Relaxed structures from a DFT study of O2 adsorbed on Si-terminated Mo5Si3(110)

They can include metastable forms and reference structures, such as a clean host or a free molecule. Learned potentials proposed many of the starting structures, and made any amorphous part.

A slab (Mo30O2Si24), relaxed in rev-vdW-DF2 with the first 21 atoms held:
56
Lattice="10.0396 0 0 -0.743 10.012 0 0 0 22.5" pbc="T T F"
Si 9.141 0.834 6
Si 7.344 2.503 6
Si 5.547 4.172 6
Si 3.75 5.84 6
Si 1.953 7.509 6
Si 0.156 9.178 6
Mo 6.842 0.161 7.01
Mo 1.4 1.508 7.01
Mo 3.248 3.498 7.01
Mo 7.846 4.845 7.01
Mo -0.346 6.835 7.01
Mo 4.251 8.183 7.01
Si 4.121 0.834 7.129
Si 0.527 4.172 7.129
Si 6.973 7.509 7.129
Mo 8.93 2.409 8.058
Mo 5.758 2.597 8.058
Mo 5.335 5.746 8.058
Mo 2.164 5.935 8.058
Mo 1.741 9.083 8.058
Mo 8.61 9.272 8.058
Mo 5.003 0.015 9.422
Si 0.757 0.835 9.379
Si 7.49 0.858 9.368
Mo 3.236 1.644 9.43
Mo 1.411 3.358 9.437
Si 3.888 4.16 9.38
Si 7.223 4.154 9.379
Mo -0.349 4.993 9.437
Mo 7.846 6.686 9.43
Si 0.267 7.523 9.38
Si 3.624 7.507 9.377
Mo 6.09 8.327 9.422
Mo 5.728 2.58 10.743
Mo 5.349 5.762 10.739
Mo 2.148 5.917 10.73
Mo 1.756 9.098 10.739
Mo 8.595 9.24 10.743
Mo 8.961 2.443 10.805
Mo 6.805 0.121 11.656
Mo 1.46 1.518 11.7
Mo 3.236 3.497 11.734
Mo 7.851 4.906 11.7
Mo -0.347 6.824 11.734
Mo 4.249 8.18 11.732
Si 4.138 0.824 11.85
Si 6.961 7.525 11.85
Si 0.52 4.164 11.862
Si 9.175 0.818 12.764
Si 7.326 2.535 12.764
Si 5.562 4.194 12.77
Si 3.743 5.834 12.764
Si 1.947 7.501 12.764
Si 0.177 9.194 12.77
O 8.922 1.282 14.386
O 7.808 2.317 14.387

A slab (Mo30O2Si24), relaxed in rev-vdW-DF2 with the first 21 atoms held:
56
Lattice="10.0396 0 0 -0.743 10.012 0 0 0 22.5" pbc="T T F"
Si 9.141 0.834 6
Si 7.344 2.503 6
Si 5.547 4.172 6
Si 3.75 5.84 6
Si 1.953 7.509 6
Si 0.156 9.178 6
Mo 6.842 0.161 7.01
Mo 1.4 1.508 7.01
Mo 3.248 3.498 7.01
Mo 7.846 4.845 7.01
Mo -0.346 6.835 7.01
Mo 4.251 8.183 7.01
Si 4.121 0.834 7.129
Si 0.527 4.172 7.129
Si 6.973 7.509 7.129
Mo 8.93 2.409 8.058
Mo 5.758 2.597 8.058
Mo 5.335 5.746 8.058
Mo 2.164 5.935 8.058
Mo 1.741 9.083 8.058
Mo 8.61 9.272 8.058
Mo 5.009 0.018 9.421
Si 0.755 0.84 9.377
Si 7.489 0.862 9.383
Mo 3.235 1.639 9.436
Mo 1.391 3.337 9.448
Si 3.851 4.133 9.383
Si 7.238 4.16 9.408
Mo -0.345 4.99 9.41
Mo 7.859 6.675 9.415
Si 0.271 7.521 9.375
Si 3.63 7.504 9.379
Mo 6.095 8.325 9.391
Mo 5.755 2.571 10.744
Mo 5.318 5.728 10.655
Mo 2.113 5.914 10.71
Mo 1.767 9.1 10.735
Mo 8.605 9.265 10.727
Mo 8.932 2.474 10.844
Mo 6.811 0.005 11.659
Mo 1.413 1.522 11.723
Mo -0.386 6.821 11.714
Mo 4.231 8.14 11.738
Si 4.128 0.824 11.844
Mo 3.297 3.52 11.783
Mo 7.836 4.933 11.796
Si 6.958 7.528 11.773
Si 0.515 4.187 11.852
Si 3.733 5.824 12.718
Si 1.929 7.479 12.744
Si 9.126 0.777 12.79
Si 7.214 2.169 12.786
Si 0.162 9.175 12.758
Si 5.465 3.812 13.078
O 6.521 5.093 13.291
O 6.305 2.695 14.084

A slab (Mo30O2Si24), relaxed in rev-vdW-DF2 with the first 21 atoms held:
56
Lattice="10.0396 0 0 -0.743 10.012 0 0 0 22.5" pbc="T T F"
Si 9.141 0.834 6
Si 7.344 2.503 6
Si 5.547 4.172 6
Si 3.75 5.84 6
Si 1.953 7.509 6
Si 0.156 9.178 6
Mo 6.842 0.161 7.01
Mo 1.4 1.508 7.01
Mo 3.248 3.498 7.01
Mo 7.846 4.845 7.01
Mo -0.346 6.835 7.01
Mo 4.251 8.183 7.01
Si 4.121 0.834 7.129
Si 0.527 4.172 7.129
Si 6.973 7.509 7.129
Mo 8.93 2.409 8.058
Mo 5.758 2.597 8.058
Mo 5.335 5.746 8.058
Mo 2.164 5.935 8.058
Mo 1.741 9.083 8.058
Mo 8.61 9.272 8.058
Mo 5.003 0.016 9.423
Si 0.783 0.843 9.396
Si 7.466 0.843 9.383
Si 3.865 4.163 9.396
Si 7.222 4.163 9.383
Mo -0.355 4.991 9.423
Mo 7.856 6.689 9.428
Si 0.288 7.508 9.383
Si 3.617 7.51 9.382
Mo 6.089 8.329 9.428
Mo 3.235 1.657 9.451
Mo 1.413 3.349 9.451
Mo 8.971 2.4 10.748
Mo 5.716 2.606 10.748
Mo 5.343 5.755 10.712
Mo 2.175 5.894 10.748
Mo 1.729 9.124 10.748
Mo 8.601 9.263 10.712
Mo 6.828 0.151 11.732
Mo 7.86 4.856 11.732
Mo -0.356 6.82 11.732
Mo 4.26 8.199 11.732
Si 4.161 0.797 11.805
Si 0.486 4.209 11.805
Si 6.972 7.509 11.84
Mo 1.393 1.5 11.917
Mo 3.255 3.506 11.917
Si 7.344 2.503 12.744
Si 1.952 7.509 12.744
Si 9.082 0.786 12.773
Si 5.605 4.22 12.773
Si 3.794 5.903 12.773
Si 0.111 9.116 12.773
O 1.845 1.987 13.791
O 2.803 3.019 13.791
